Relaxed crystal structures

AgTaO3 (C2/m), relaxed in r2SCAN+rVV10:
{"group": "C2/m", "cell": {"a": 9.503, "b": 8.27, "c": 7.114, "beta": 95.93}, "sites": [["Ag", "4g", 0, 0.1985, 0], ["Ag", "4i", 0.239, 0, 0.2113], ["Ta", "4h", 0, 0.2019, 0.5], ["Ta", "4i", 0.2613, 0, 0.7304], ["O", "4i", 0.1249, 0, 0.4503], ["O", "4i", 0.3454, 0, 0.9714], ["O", "8j", 0.1145, 0.1719, 0.75], ["O", "8j", 0.1237, 0.3398, 0.3885]]}

AuTaO3 (C2/m), relaxed in r2SCAN+rVV10:
{"group": "C2/m", "cell": {"a": 9.479, "b": 8.555, "c": 7.154, "beta": 91.31}, "sites": [["Au", "4g", 0, 0.1729, 0], ["Au", "4i", 0.2345, 0, 0.204], ["Ta", "4h", 0, 0.2013, 0.5], ["Ta", "4i", 0.2564, 0, 0.718], ["O", "4i", 0.1299, 0, 0.4508], ["O", "4i", 0.3255, 0, 0.9557], ["O", "8j", 0.1003, 0.1639, 0.7441], ["O", "8j", 0.1288, 0.3392, 0.3963]]}

CuTaO3 (C2/m), relaxed in r2SCAN+rVV10:
{"group": "C2/m", "cell": {"a": 9.436, "b": 8.458, "c": 6.658, "beta": 92.26}, "sites": [["Cu", "4g", 0, 0.1556, 0], ["Cu", "4i", 0.2233, 0, 0.2093], ["Ta", "4h", 0, 0.2007, 0.5], ["Ta", "4i", 0.257, 0, 0.7412], ["O", "4i", 0.128, 0, 0.4445], ["O", "4i", 0.3333, 0, 0.9947], ["O", "8j", 0.1018, 0.165, 0.765], ["O", "8j", 0.1293, 0.3391, 0.3871]]}

AgNbO3 (C2/m), relaxed in r2SCAN+rVV10:
{"group": "C2/m", "cell": {"a": 9.503, "b": 8.253, "c": 7.095, "beta": 96.23}, "sites": [["Ag", "4g", 0, 0.1913, 0], ["Ag", "4i", 0.2421, 0, 0.2164], ["Nb", "4h", 0, 0.2029, 0.5], ["Nb", "4i", 0.2616, 0, 0.7346], ["O", "4i", 0.1249, 0, 0.4509], ["O", "4i", 0.3464, 0, 0.9736], ["O", "8j", 0.1157, 0.1732, 0.7532], ["O", "8j", 0.1228, 0.3395, 0.3877]]}

NaTaO3 (C2/m), relaxed in r2SCAN+rVV10:
{"group": "C2/m", "cell": {"a": 9.47, "b": 8.335, "c": 6.957, "beta": 93.93}, "sites": [["Na", "4g", 0, 0.2838, 0], ["Na", "4i", 0.3334, 0, 0.2989], ["Ta", "4h", 0, 0.1917, 0.5], ["Ta", "4i", 0.2532, 0, 0.739], ["O", "4i", 0.1273, 0, 0.4439], ["O", "4i", 0.3378, 0, 0.9802], ["O", "8j", 0.1138, 0.1737, 0.7526], ["O", "8j", 0.1184, 0.3432, 0.3838]]}
